Relaxed point defects in In2Se5 (Cc)

Each is one defect in a periodic cell, named by the atoms that it adds and removes. Nearby atoms may have rearranged, and its site needn't be the most stable one. Unless it was free, the lattice is the bulk crystal's, which may come from another functional.

One In vacancy (In15Se40, charge +1), loosely relaxed in r2SCAN+rVV10:
55
Lattice="-6.1367 7.7584 0.0095 -10.2278 -7.7584 0.0159 -4.8738 0 12.228" pbc="T T T"
In -4.173 -0.065 0.042
Se -10.012 -2.978 1.226
Se -14.111 -2.991 1.254
Se -7.845 4.75 1.265
Se -6.22 -3.084 1.415
In -12.342 -5.986 2.287
In -10.258 1.829 2.319
In -6.17 1.764 2.343
In -14.328 1.748 2.358
Se -4.144 0.119 2.73
Se -12.279 0.171 2.74
Se -8.252 0.165 2.658
Se -16.415 0.204 2.776
Se -8.333 -3.497 2.965
Se -12.697 -3.59 3.056
Se -10.703 4.246 3.062
Se -6.474 4.182 3.106
Se -10.841 -5.185 5.282
Se -10.903 -1.708 5.387
Se -8.979 2.145 5.532
Se -12.943 2.361 5.527
Se -4.746 2.487 5.548
Se -8.598 6.232 5.749
Se -6.529 -1.715 5.77
Se -14.939 -1.53 5.795
In -8.714 -0.345 6.111
In -4.551 0.019 6.108
In -16.858 0.177 6.335
In -12.842 -0.053 6.363
Se -11.556 -3.487 6.816
Se -6.305 2.903 7.325
Se -14.342 3.011 7.337
Se -10.379 2.828 7.377
In -8.622 5.875 8.417
In -6.446 -1.943 8.463
In -14.813 -1.843 8.499
Se -8.78 -0.627 8.897
Se -12.778 -0.337 8.923
Se -4.531 -0.231 8.861
Se -16.907 -0.193 8.973
Se -15.103 -4.289 9.137
Se -12.849 3.376 9.142
Se -8.9 3.445 9.144
Se -9.997 -2.57 9.543
Se -13.481 -2.494 11.598
Se -11.292 5.268 11.637
Se -17.437 -2.537 11.688
Se -9.104 -2.617 11.751
Se -7.015 1.525 11.815
Se -15.197 1.624 11.841
Se -13.095 -6.178 11.885
Se -11.054 1.558 11.851
In -13.143 0.01 12.095
In -17.176 -0.045 12.243
In -4.908 -0.01 12.208

One In vacancy (In15Se40, charge -1), loosely relaxed in r2SCAN+rVV10:
55
Lattice="-6.1367 7.7584 0.0095 -10.2278 -7.7584 0.0159 -4.8738 0 12.228" pbc="T T T"
Se -13.939 -3.11 1.141
Se -5.991 -3.058 1.328
Se -9.934 -3.031 1.259
Se -8.08 4.983 1.26
In -14.368 1.647 2.15
In -12.141 -6.263 2.341
In -10.313 1.719 2.331
In -6.156 1.972 2.301
Se -12.302 0.077 2.698
Se -8.148 0.248 2.741
Se -4.213 0.214 2.685
Se -12.549 -3.79 2.945
Se -16.29 0.037 3.023
Se -6.532 4.408 2.989
Se -8.505 -3.702 3.052
Se -10.621 4.139 3.094
Se -4.861 2.482 5.461
Se -10.887 -5.206 5.614
Se -13.007 2.5 5.588
Se -8.902 2.49 5.553
Se -10.614 -1.596 5.745
In -16.668 0.004 5.746
Se -8.578 6.192 5.705
Se -14.656 -1.692 5.838
Se -6.54 -1.614 5.794
In -12.666 0.01 6.088
In -8.555 0.015 6.12
In -4.493 0.029 6.121
Se -12.38 -4.774 7.41
Se -10.328 3.012 7.406
Se -6.257 3.007 7.352
Se -14.401 3.016 7.468
In -10.608 -1.812 8.429
In -8.5 6.033 8.388
In -14.709 -1.783 8.521
In -6.474 -1.755 8.525
Se -12.647 -0.173 8.85
Se -4.44 -0.126 8.81
Se -8.589 -0.181 8.861
Se -16.726 -0.137 8.852
Se -15.028 -4.24 9.171
Se -10.975 -4.193 9.236
Se -8.879 3.637 9.199
Se -12.921 3.572 9.253
Se -17.337 -2.534 11.596
Se -13.331 -2.476 11.668
Se -9.406 -2.531 11.682
Se -13.186 -6.257 11.814
Se -11.053 1.678 11.829
Se -6.652 0.85 11.88
Se -15.126 1.599 11.876
Se -11.83 6.375 11.873
In -17.263 0.03 12.023
In -9.137 -0.051 12.204
In -13.086 0.008 12.238

One In vacancy (In15Se40, charge -3), loosely relaxed in r2SCAN+rVV10:
55
Lattice="-6.1367 7.7584 0.0095 -10.2278 -7.7584 0.0159 -4.8738 0 12.228" pbc="T T T"
In -8.206 -0.063 0.085
Se -7.994 4.805 1.076
Se -14.051 -2.962 1.199
Se -10.005 -3.034 1.341
Se -5.963 -3.001 1.314
In -12.197 -6.064 2.094
In -14.417 1.654 2.192
In -6.111 1.847 2.317
In -10.269 1.803 2.351
Se -4.124 0.191 2.737
Se -12.281 0.162 2.774
Se -8.193 0.221 2.806
Se -16.425 0.106 2.911
Se -6.539 4.292 2.903
Se -12.663 -3.679 3.006
Se -8.53 -3.692 3.098
Se -10.586 4.232 3.079
Se -8.917 2.429 5.547
Se -4.867 2.458 5.478
Se -10.985 -5.192 5.563
In -16.72 0.028 5.63
Se -12.976 2.474 5.568
Se -14.669 -1.649 5.739
Se -8.588 6.169 5.717
Se -10.564 -1.631 5.787
Se -6.509 -1.65 5.977
In -12.615 -0.019 6.02
In -8.496 -0.022 6.179
In -4.501 0.008 6.164
Se -12.414 -4.759 7.394
Se -14.375 2.96 7.435
Se -10.335 3.027 7.41
Se -6.283 3.022 7.353
In -14.734 -1.739 8.412
In -8.482 6.057 8.409
In -10.589 -1.824 8.486
Se -12.647 -0.198 8.811
Se -16.715 -0.086 8.767
Se -4.364 -0.041 8.843
In -6.415 -1.68 8.939
Se -8.602 -0.156 8.924
Se -15.062 -4.155 9.168
Se -10.985 -4.218 9.223
Se -12.904 3.562 9.249
Se -8.852 3.642 9.17
Se -11.405 5.367 11.505
Se -9.445 -2.463 11.649
Se -17.378 -2.483 11.652
Se -13.423 -2.517 11.7
Se -6.935 1.454 11.765
Se -13.174 -6.251 11.862
Se -11.093 1.55 11.867
Se -15.11 1.563 11.909
In -17.264 0.042 12.13
In -8.958 0.003 12.214

One In vacancy (In15Se40, charge +2, atomic moments summing to 0.7 μB), relaxed in r2SCAN+rVV10:
55
Lattice="-6.1367 7.7584 0.0095 -10.2278 -7.7584 0.0159 -4.8738 0 12.228" pbc="T T T"
In -12.296 0.002 0.026
In -8.28 0.012 0.045
In -4.172 -0.031 0.136
Se -14.129 -2.982 1.232
Se -10.203 -2.945 1.181
Se -7.916 4.793 1.161
Se -6.412 -3.077 1.594
In -14.372 1.733 2.346
In -12.334 -5.972 2.368
In -6.177 1.794 2.447
In -10.294 1.878 2.365
Se -4.151 0.132 2.796
Se -16.425 0.156 2.752
Se -12.3 0.194 2.756
Se -8.284 0.206 2.783
Se -8.383 -3.516 2.998
Se -6.551 4.265 3.011
Se -12.75 -3.544 3.052
Se -10.761 4.295 3.097
Se -10.87 -5.323 5.179
Se -10.756 -1.814 5.381
Se -4.86 2.388 5.498
Se -9.033 2.222 5.572
Se -12.895 2.279 5.563
Se -8.533 6.17 5.733
Se -6.517 -1.774 5.788
Se -14.853 -1.657 5.774
In -8.624 -0.277 6.064
In -4.502 -0.067 6.091
In -12.727 -0.192 6.209
In -16.753 0.074 6.293
Se -11.523 -3.636 6.729
Se -6.316 2.83 7.349
Se -14.363 2.858 7.333
Se -10.382 2.849 7.448
In -8.549 5.841 8.392
In -14.715 -1.966 8.473
In -6.419 -1.959 8.479
Se -8.591 -0.29 8.84
Se -4.46 -0.269 8.836
Se -12.629 -0.403 8.856
Se -16.764 -0.281 8.946
Se -15.012 -4.414 9.094
Se -13.013 3.389 9.187
Se -8.877 3.441 9.198
Se -10.107 -2.004 9.448
Se -9.229 -2.495 11.563
Se -13.599 -2.433 11.61
Se -11.325 5.304 11.572
Se -17.329 -2.524 11.738
Se -13.099 -6.169 11.868
Se -11.083 1.55 11.925
Se -7.041 1.573 11.875
Se -15.177 1.65 11.894
In -4.943 0.026 12.174

One In vacancy (In15Se40, charge -2, atomic moments summing to 0.6 μB), relaxed in r2SCAN+rVV10:
55
Lattice="-6.1367 7.7584 0.0095 -10.2278 -7.7584 0.0159 -4.8738 0 12.228" pbc="T T T"
In -8.208 -0.025 0.059
Se -8.01 4.86 1.077
Se -13.993 -3.021 1.184
Se -9.976 -3.048 1.3
Se -5.978 -3.028 1.324
In -12.179 -6.128 2.136
In -14.383 1.642 2.155
In -6.107 1.887 2.299
In -10.302 1.742 2.365
Se -12.301 0.106 2.739
Se -4.146 0.189 2.688
Se -8.157 0.229 2.785
Se -16.389 0.068 2.892
Se -6.543 4.333 2.904
Se -12.613 -3.73 2.992
Se -8.522 -3.713 3.074
Se -10.606 4.179 3.083
Se -4.865 2.429 5.463
Se -10.895 -5.198 5.597
In -16.702 0.01 5.58
Se -8.907 2.43 5.565
Se -12.991 2.484 5.582
Se -8.578 6.178 5.73
Se -14.682 -1.672 5.792
Se -10.592 -1.618 5.777
Se -6.527 -1.677 5.964
In -12.65 -0.013 6.048
In -8.51 -0.031 6.178
In -4.519 -0.016 6.173
Se -12.382 -4.781 7.395
Se -10.326 2.999 7.415
Se -6.255 2.991 7.352
Se -14.389 2.995 7.458
In -8.477 6.042 8.419
In -14.732 -1.759 8.474
In -10.611 -1.822 8.467
Se -12.654 -0.186 8.824
Se -4.38 -0.077 8.848
In -6.433 -1.732 8.859
Se -8.603 -0.183 8.922
Se -16.718 -0.119 8.872
Se -15.022 -4.208 9.157
Se -10.985 -4.216 9.234
Se -12.927 3.508 9.247
Se -8.872 3.634 9.198
Se -17.356 -2.524 11.636
Se -13.386 -2.49 11.685
Se -9.449 -2.457 11.665
Se -11.662 6.099 11.738
Se -13.169 -6.255 11.824
Se -6.829 1.312 11.764
Se -11.085 1.625 11.841
Se -15.111 1.594 11.916
In -17.246 0.034 12.013
In -9.017 0.026 12.166

One Se vacancy (In16Se39, charge +2), loosely relaxed in r2SCAN+rVV10:
55
Lattice="-6.1367 7.7584 0.0095 -10.2278 -7.7584 0.0159 -4.8738 0 12.228" pbc="T T T"
In -3.978 0.001 0.122
Se -1.876 1.586 0.17
Se -14.237 -2.812 1.229
Se -10.171 -2.841 1.18
Se -7.948 4.904 1.315
Se -5.874 -2.903 1.465
In -13.718 2.47 1.873
In -10.081 1.809 2.302
In -6.135 1.874 2.4
Se -12.324 0.417 2.638
Se -8.116 0.174 2.755
In -12.43 -5.71 2.92
Se -4.098 0.213 2.915
Se -12.746 -3.171 3.033
Se -8.929 -3.59 3.1
Se -6.452 4.327 3.07
Se -10.491 4.186 3.173
Se -11.051 -5.507 5.266
Se -4.907 2.398 5.511
Se -12.913 2.472 5.48
Se -8.812 2.425 5.588
Se -14.74 -1.6 5.748
Se -10.657 -1.619 5.709
Se -6.592 -1.722 5.77
In -4.529 -0.132 5.838
Se -8.621 6.016 5.896
In -12.676 0.015 6.125
In -16.821 -0.106 6.211
In -8.585 -0.059 6.158
Se -12.659 -4.829 7.323
Se -14.404 2.922 7.275
Se -10.317 2.91 7.397
Se -6.295 2.906 7.39
In -10.63 -1.948 8.383
In -14.659 -1.839 8.441
In -6.538 -1.918 8.455
In -8.579 5.876 8.619
Se -16.736 -0.252 8.891
Se -12.626 -0.254 8.854
Se -8.605 -0.337 8.924
Se -4.536 -0.239 8.863
Se -11.053 -4.392 9.006
Se -14.851 -4.331 9.061
Se -13.03 3.414 9.137
Se -8.886 3.411 9.217
Se -17.632 -2.414 11.581
In -4.805 0.042 11.599
Se -11.443 5.278 11.631
Se -12.975 -6.112 11.667
Se -9.42 -2.452 11.735
Se -13.424 -2.444 11.689
Se -15.029 1.628 11.846
Se -10.903 1.62 11.944
In -17.052 -0.001 12.171
In -12.955 0.015 12.213

One Se vacancy (In16Se39, charge +4), loosely relaxed in r2SCAN+rVV10:
55
Lattice="-6.1367 7.7584 0.0095 -10.2278 -7.7584 0.0159 -4.8738 0 12.228" pbc="T T T"
In -8.073 -0.012 0.051
In -3.964 0.005 0.058
Se -1.852 1.584 0.176
Se -14.255 -2.858 1.234
Se -10.281 -2.832 1.208
Se -7.953 4.867 1.315
Se -5.802 -2.887 1.552
In -7.529 -5.12 1.669
In -10.109 1.796 2.325
In -6.122 1.887 2.398
Se -12.415 0.529 2.624
Se -8.113 0.194 2.807
In -12.366 -5.726 2.911
Se -4.073 0.245 2.906
Se -9.082 -3.685 3.083
Se -12.79 -3.171 3.063
Se -6.442 4.365 3.076
Se -10.41 4.191 3.242
Se -11.047 -5.491 5.268
Se -4.933 2.398 5.53
Se -12.912 2.508 5.48
Se -8.789 2.448 5.645
Se -6.598 -1.733 5.75
Se -14.734 -1.571 5.724
Se -10.653 -1.582 5.685
In -4.52 -0.163 5.748
Se -8.599 6.015 5.866
In -12.675 0.039 6.147
In -16.809 -0.088 6.211
In -8.57 -0.06 6.171
Se -14.406 2.942 7.264
Se -12.689 -4.791 7.358
Se -10.31 2.881 7.449
Se -6.304 2.886 7.396
In -6.522 -1.964 8.438
In -10.626 -1.935 8.357
In -14.666 -1.835 8.413
In -8.576 5.873 8.561
Se -4.537 -0.272 8.835
Se -8.576 -0.377 8.945
Se -16.74 -0.274 8.907
Se -12.633 -0.276 8.875
Se -11.045 -4.383 8.998
Se -14.822 -4.348 9.047
Se -13.044 3.364 9.149
Se -8.894 3.421 9.257
Se -12.934 -6.133 11.537
Se -17.626 -2.433 11.62
In -4.791 0.038 11.564
Se -13.512 -2.464 11.725
Se -11.43 5.253 11.655
Se -9.443 -2.474 11.766
Se -14.998 1.615 11.865
Se -10.911 1.598 11.941
In -17.035 0.008 12.191

One Se vacancy (In16Se39, charge -2), loosely relaxed in r2SCAN+rVV10:
55
Lattice="-6.1367 7.7584 0.0095 -10.2278 -7.7584 0.0159 -4.8738 0 12.228" pbc="T T T"
Se -8.076 4.861 1.147
Se -14.158 -2.918 1.289
Se -6.402 -3.006 1.514
In -12.26 -5.855 2.343
In -14.34 1.939 2.281
In -10.256 1.921 2.335
In -6.163 1.88 2.364
Se -16.361 0.257 2.705
Se -12.3 0.279 2.676
Se -8.23 0.26 2.739
Se -4.092 0.262 2.719
Se -8.342 -3.399 2.943
Se -12.551 -3.396 2.981
Se -10.702 4.348 3.019
Se -6.647 4.323 2.992
Se -8.94 2.373 5.414
Se -4.828 2.392 5.399
Se -10.901 -5.462 5.459
Se -12.977 2.219 5.481
Se -6.45 -1.67 5.707
Se -8.488 6.117 5.832
Se -10.533 -1.782 5.885
Se -14.636 -1.772 6.01
In -8.55 -0.102 6.021
In -4.406 -0.05 6.087
In -12.57 -0.207 6.221
In -16.579 -0.117 6.243
Se -6.26 2.944 7.246
Se -12.355 -4.839 7.273
Se -14.363 2.864 7.312
Se -10.347 2.922 7.273
In -6.472 -1.834 8.422
In -8.479 5.9 8.57
Se -8.422 -0.1 8.718
In -10.425 -1.831 8.844
Se -4.413 -0.233 8.829
Se -12.477 -0.152 8.9
Se -16.671 -0.245 8.977
Se -15.045 -4.415 9.066
Se -10.953 -4.353 9.09
In -14.508 -1.865 9.079
Se -8.898 3.432 9.078
Se -12.935 3.48 9.101
Se -9.399 -2.343 11.45
Se -17.644 -2.407 11.634
Se -11.388 5.366 11.592
Se -13.953 -2.303 11.663
Se -13.096 -6.096 11.802
Se -11.099 1.64 11.907
Se -6.995 1.644 11.861
Se -15.14 1.727 11.871
In -15.127 -7.685 12.199
In -13.128 -0.018 12.216
In -9.036 0.004 12.22
In -17.138 0.062 12.161

One Se vacancy (In16Se39, charge +3, atomic moments summing to 0.7 μB), loosely relaxed in r2SCAN+rVV10:
55
Lattice="-6.1367 7.7584 0.0095 -10.2278 -7.7584 0.0159 -4.8738 0 12.228" pbc="T T T"
In -8.065 -0.019 0.032
In -3.96 0.007 0.078
Se -1.855 1.594 0.174
Se -14.238 -2.826 1.239
Se -10.255 -2.826 1.218
Se -7.937 4.892 1.321
Se -5.802 -2.894 1.543
In -7.519 -5.138 1.68
In -10.095 1.79 2.314
In -6.127 1.883 2.401
Se -12.395 0.511 2.615
Se -8.112 0.176 2.788
In -12.38 -5.721 2.919
Se -4.076 0.239 2.9
Se -9.048 -3.691 3.089
Se -12.75 -3.166 3.053
Se -6.429 4.346 3.077
Se -10.412 4.176 3.234
Se -11.051 -5.499 5.273
Se -4.921 2.403 5.524
Se -12.939 2.484 5.474
Se -8.796 2.44 5.621
Se -14.744 -1.593 5.733
Se -10.66 -1.595 5.7
Se -6.601 -1.725 5.759
In -4.53 -0.142 5.781
Se -8.616 6.018 5.87
In -12.687 0.029 6.138
In -16.817 -0.096 6.205
In -8.582 -0.053 6.165
Se -14.415 2.924 7.28
Se -12.689 -4.819 7.377
Se -10.32 2.897 7.425
Se -6.313 2.898 7.386
In -10.636 -1.937 8.372
In -6.536 -1.948 8.447
In -14.678 -1.844 8.422
In -8.587 5.875 8.57
Se -4.544 -0.254 8.835
Se -8.593 -0.357 8.939
Se -16.75 -0.264 8.897
Se -12.646 -0.272 8.87
Se -11.049 -4.38 9.019
Se -14.844 -4.345 9.055
Se -13.035 3.387 9.15
Se -8.896 3.425 9.242
Se -12.934 -6.129 11.548
Se -17.604 -2.436 11.614
In -4.792 0.044 11.568
Se -13.486 -2.476 11.723
Se -11.42 5.272 11.651
Se -9.438 -2.467 11.76
Se -14.993 1.609 11.853
Se -10.907 1.602 11.941
In -17.035 0.003 12.178

One Se vacancy (In16Se39, charge +1, atomic moments summing to 0.6 μB), loosely relaxed in r2SCAN+rVV10:
55
Lattice="-6.1367 7.7584 0.0095 -10.2278 -7.7584 0.0159 -4.8738 0 12.228" pbc="T T T"
In -8.104 -0.029 0.029
In -4.025 -0.036 0.111
Se -10.223 -2.888 1.25
Se -14.136 -2.951 1.277
Se -7.928 4.897 1.342
Se -5.905 -2.948 1.472
In -13.739 2.47 1.823
In -10.11 1.783 2.337
In -6.078 1.909 2.386
In -11.909 -5.919 2.646
Se -12.365 0.412 2.667
Se -8.099 0.204 2.784
Se -4.032 0.305 2.832
Se -12.637 -3.402 3.038
Se -6.465 4.326 3.123
Se -8.939 -3.626 3.169
Se -10.535 4.172 3.193
Se -11.033 -5.373 5.524
Se -8.895 2.434 5.545
Se -13.048 2.476 5.514
In -4.494 -0.083 5.64
Se -4.84 2.465 5.563
Se -6.577 -1.683 5.721
Se -10.681 -1.606 5.737
Se -14.753 -1.612 5.766
Se -8.585 6.071 5.831
In -12.709 0.024 6.142
In -8.595 -0.039 6.114
In -16.779 -0.035 6.238
Se -12.471 -4.839 7.446
Se -10.381 2.926 7.367
Se -6.294 2.914 7.401
Se -14.482 2.953 7.364
In -10.628 -1.863 8.422
In -6.521 -1.893 8.39
In -14.683 -1.875 8.471
In -8.586 5.889 8.527
Se -4.521 -0.219 8.777
Se -16.759 -0.255 8.921
Se -8.576 -0.285 8.87
Se -12.678 -0.231 8.87
Se -15.069 -4.285 9.212
Se -10.968 -4.273 9.185
Se -13.025 3.476 9.178
Se -8.956 3.452 9.188
In -4.895 0.054 11.461
Se -12.997 -6.158 11.636
Se -17.576 -2.475 11.62
Se -13.449 -2.486 11.73
Se -9.446 -2.491 11.73
Se -11.395 5.276 11.684
Se -15.045 1.592 11.873
Se -10.957 1.595 11.933
Se -6.896 1.594 12.004
In -17.077 -0.038 12.199

One Se vacancy (In16Se39, charge -1, atomic moments summing to 0.6 μB), loosely relaxed in r2SCAN+rVV10:
55
Lattice="-6.1367 7.7584 0.0095 -10.2278 -7.7584 0.0159 -4.8738 0 12.228" pbc="T T T"
In -4.098 0.012 0.039
In -0.018 0.014 0.02
In -8.2 -0.082 0.086
Se -6.063 -2.931 1.144
Se -8.029 4.831 1.207
Se -14.173 -2.931 1.278
In -14.296 2.01 2.185
In -10.231 1.938 2.292
In -12.245 -5.847 2.376
In -6.123 1.898 2.375
Se -8.44 -3.266 2.518
Se -12.308 0.336 2.707
Se -16.293 0.331 2.754
Se -8.212 0.299 2.791
Se -4.078 0.259 2.758
Se -10.632 4.364 2.947
Se -12.664 -3.42 3.037
Se -6.581 4.325 3.043
Se -10.96 -5.421 5.522
Se -13.096 2.333 5.473
Se -8.957 2.415 5.471
Se -4.826 2.404 5.5
Se -6.52 -1.664 5.712
Se -8.546 6.078 5.825
Se -10.619 -1.7 5.855
Se -14.679 -1.725 5.954
In -8.578 -0.058 6.057
In -4.45 -0.065 6.103
In -16.691 -0.102 6.228
In -12.639 -0.083 6.215
Se -10.381 2.943 7.318
Se -6.266 2.934 7.343
Se -12.379 -4.847 7.372
Se -14.464 2.919 7.356
In -6.501 -1.855 8.416
In -8.534 5.872 8.555
In -14.595 -1.894 8.744
In -10.506 -1.832 8.651
Se -4.463 -0.249 8.831
Se -8.488 -0.148 8.776
Se -12.595 -0.193 8.936
Se -16.715 -0.276 8.962
Se -8.947 3.426 9.142
Se -12.991 3.477 9.132
Se -15.07 -4.371 9.187
Se -10.941 -4.31 9.161
Se -9.225 -2.379 11.485
Se -11.378 5.326 11.609
Se -13.076 -6.204 11.733
Se -17.551 -2.481 11.676
Se -13.493 -2.492 11.733
Se -15.095 1.585 11.845
Se -11.067 1.583 11.918
Se -6.948 1.641 11.893
In -17.143 -0.012 12.218

One interstitial In atom (In17Se40, charge +1), loosely relaxed in r2SCAN+rVV10:
57
Lattice="-6.1367 7.7584 0.0095 -10.2278 -7.7584 0.0159 -4.8738 0 12.228" pbc="T T T"
In -8.157 0.055 0.023
Se -9.943 -2.994 1.121
Se -8.29 4.869 1.142
Se -5.973 -2.99 1.247
Se -14.011 -3.1 1.447
In -14.157 1.866 2.183
In -12.318 -5.996 2.273
In -10.204 1.783 2.345
In -6.116 1.836 2.391
Se -16.271 0.231 2.594
Se -12.257 0.134 2.704
Se -8.167 0.164 2.75
Se -4.09 0.168 2.67
Se -12.199 -3.551 2.967
Se -8.421 -3.535 2.991
Se -10.599 4.225 3.027
Se -7.21 4.066 3.23
In -15.347 -2.171 3.362
Se -4.936 2.351 5.33
Se -10.772 -5.326 5.382
Se -12.924 2.385 5.546
Se -8.973 2.398 5.599
Se -8.587 6.166 5.741
Se -14.733 -1.716 5.798
Se -10.631 -1.684 5.753
Se -6.56 -1.698 5.773
In -12.655 -0.08 6.145
In -8.587 -0.072 6.149
In -4.533 -0.06 6.116
In -16.728 0.008 6.13
Se -12.344 -4.818 7.144
Se -14.424 2.9 7.344
Se -6.275 2.948 7.275
Se -10.347 2.927 7.493
In -8.482 5.938 8.441
In -10.681 -1.891 8.455
In -6.547 -1.95 8.463
Se -16.743 -0.108 8.737
Se -12.789 -0.313 8.82
Se -4.517 -0.31 8.85
Se -14.837 -4.497 8.929
Se -8.611 -0.297 8.878
Se -10.992 -4.356 9.038
Se -13.03 3.4 9.21
Se -8.786 3.522 9.204
In -14.887 -1.944 9.411
Se -16.796 -2.474 11.307
Se -9.327 -2.476 11.598
Se -13.125 -2.437 11.615
Se -12.983 -6.27 11.745
Se -6.923 1.591 11.807
Se -11.37 5.189 11.775
Se -15.117 1.603 11.878
Se -11.026 1.702 11.907
In -4.862 -0.036 12.004
In -9.01 0.023 12.101
In -17.071 -0.139 12.209

One interstitial In atom (In17Se40, charge +3), loosely relaxed in r2SCAN+rVV10:
57
Lattice="-6.1367 7.7584 0.0095 -10.2278 -7.7584 0.0159 -4.8738 0 12.228" pbc="T T T"
In -16.35 0.023 0.074
In -12.325 -0.041 0.111
Se -14.511 -2.883 1.11
Se -9.87 -2.914 1.161
Se -5.822 -2.946 1.204
Se -8.045 4.781 1.301
In -12.291 -5.886 2.151
In -10.198 1.811 2.302
In -6.136 1.836 2.275
In -14.302 1.902 2.357
Se -8.163 0.193 2.713
Se -4.061 0.255 2.689
Se -12.531 -3.404 2.827
Se -16.403 0.324 2.816
Se -12.292 0.255 2.821
Se -8.473 -3.409 3.004
Se -10.436 4.274 2.979
Se -6.53 4.254 3.066
In -13.305 -3.841 5.234
Se -5.108 2.273 5.464
Se -8.916 2.395 5.487
Se -10.88 -5.394 5.642
Se -13.033 2.556 5.582
Se -10.69 -1.673 5.741
Se -6.496 -1.714 5.704
Se -8.618 5.954 5.792
Se -14.614 -1.588 5.863
In -8.522 -0.093 5.992
In -16.884 -0.181 6.091
In -4.438 -0.139 6.149
In -12.566 0.12 6.156
Se -10.342 2.9 7.324
Se -14.379 2.996 7.504
Se -6.474 3.017 7.507
Se -12.3 -4.954 7.594
In -6.503 -1.838 8.395
In -10.581 -1.736 8.417
In -14.65 -1.808 8.645
In -8.555 5.895 8.605
Se -16.739 -0.21 8.816
Se -8.531 -0.184 8.752
Se -4.468 -0.21 8.85
Se -12.635 -0.139 8.867
Se -8.821 3.389 9.114
Se -15.103 -4.276 9.191
Se -10.923 -4.1 9.324
Se -12.87 3.535 9.252
Se -13.264 -2.473 11.578
Se -9.221 -2.514 11.578
Se -17.733 -2.449 11.613
Se -6.934 1.56 11.731
Se -11.232 5.273 11.724
Se -15.164 1.53 11.843
Se -11.022 1.621 11.823
Se -13.076 -6.137 11.896
In -13.05 0.01 12.197
In -8.994 -0.02 12.183

One interstitial In atom (In17Se40, charge -1), loosely relaxed in r2SCAN+rVV10:
57
Lattice="-6.1367 7.7584 0.0095 -10.2278 -7.7584 0.0159 -4.8738 0 12.228" pbc="T T T"
In -3.993 0.13 0.109
Se -14.073 -2.942 1.07
Se -8.025 4.828 1.133
Se -9.965 -2.971 1.222
Se -5.897 -2.907 1.166
In -14.233 1.734 2.324
In -10.183 1.828 2.324
In -6.076 1.908 2.346
In -12.07 -5.945 2.64
Se -12.17 0.124 2.615
Se -16.224 0.027 2.653
Se -8.107 0.222 2.714
Se -4.047 0.277 2.818
Se -8.444 -3.548 2.94
Se -6.576 4.336 2.942
Se -12.731 -3.455 2.992
Se -10.581 4.29 2.957
Se -10.955 -5.393 5.198
Se -12.878 2.314 5.363
Se -9.054 2.409 5.385
Se -5.117 2.354 5.482
Se -8.584 6.172 5.741
Se -10.577 -1.655 5.8
Se -6.56 -1.674 5.762
Se -14.637 -1.762 5.885
In -12.943 -3.933 5.996
In -4.511 -0.078 6.089
In -8.539 -0.007 6.117
In -12.628 -0.08 6.174
In -16.651 0.035 6.161
Se -14.532 2.901 7.136
Se -10.569 2.964 7.206
Se -6.747 2.968 7.263
In -8.544 5.93 8.405
In -6.504 -1.856 8.51
In -10.481 -1.831 8.531
Se -12.807 -4.54 8.644
In -14.65 -2.001 8.648
Se -4.47 -0.197 8.81
Se -16.721 -0.277 8.935
Se -12.606 -0.292 8.896
Se -8.505 -0.138 8.86
Se -13.079 3.407 8.981
Se -9.053 3.488 9.031
Se -10.443 -4.323 9.051
Se -15.61 -4.365 9.164
Se -11.507 5.368 11.445
Se -17.455 -2.427 11.524
Se -13.45 -2.4 11.557
Se -9.32 -2.261 11.579
Se -13.042 -6.135 11.826
Se -15.028 1.669 11.849
Se -10.972 1.673 11.875
Se -6.852 1.71 12.041
In -17.081 0.05 12.083
In -15.074 -7.748 12.203
In -12.987 0.045 12.224

One interstitial In atom (In17Se40, charge -3), loosely relaxed in r2SCAN+rVV10:
57
Lattice="-6.1367 7.7584 0.0095 -10.2278 -7.7584 0.0159 -4.8738 0 12.228" pbc="T T T"
In -4.02 0.118 0.116
Se -9.942 -2.948 1.137
Se -14.185 -2.931 1.249
Se -5.922 -2.886 1.171
Se -8.021 4.822 1.293
In -14.255 1.758 2.313
In -10.243 1.837 2.307
In -6.109 1.832 2.444
In -12.12 -5.904 2.521
Se -16.288 0.105 2.567
Se -12.219 0.127 2.558
Se -8.193 0.198 2.674
Se -4.028 0.251 2.802
Se -8.469 -3.522 2.899
Se -12.672 -3.439 3.002
Se -10.68 4.26 3.015
Se -6.586 4.246 3.096
Se -10.82 -5.181 5.049
Se -12.984 2.545 5.332
Se -5.043 2.463 5.386
Se -9.014 2.58 5.377
Se -14.946 -1.178 5.644
Se -10.621 -1.352 5.74
Se -6.426 -1.384 5.744
Se -8.548 6.196 5.778
In -12.755 0.161 6.137
In -8.469 0.185 6.105
In -4.258 0.213 6.476
In -16.956 0.381 6.521
In -12.438 -4.017 6.797
Se -10.579 2.946 7.217
Se -14.744 3.08 7.221
Se -6.519 2.957 7.311
Se -12.703 -6.295 8.037
In -14.361 -2.313 8.066
In -6.614 -2.008 8.337
In -8.412 5.718 8.402
In -10.518 -1.556 8.47
Se -12.709 -0.197 8.844
Se -8.408 -0.097 8.831
Se -10.556 -4.021 8.935
Se -13.113 3.339 9.001
Se -16.411 -0.778 9.058
Se -4.546 -0.694 9.079
Se -9.078 3.336 9.068
Se -15.387 -4.486 9.224
Se -13.415 -2.39 11.499
Se -17.651 -2.462 11.618
Se -9.318 -2.271 11.598
Se -11.524 5.317 11.636
Se -13.051 -6.098 11.793
Se -15.081 1.676 11.824
Se -10.998 1.677 11.931
Se -6.923 1.735 11.935
In -17.123 0.024 11.979
In -4.89 0.048 12.059
In -13.028 0.056 12.158
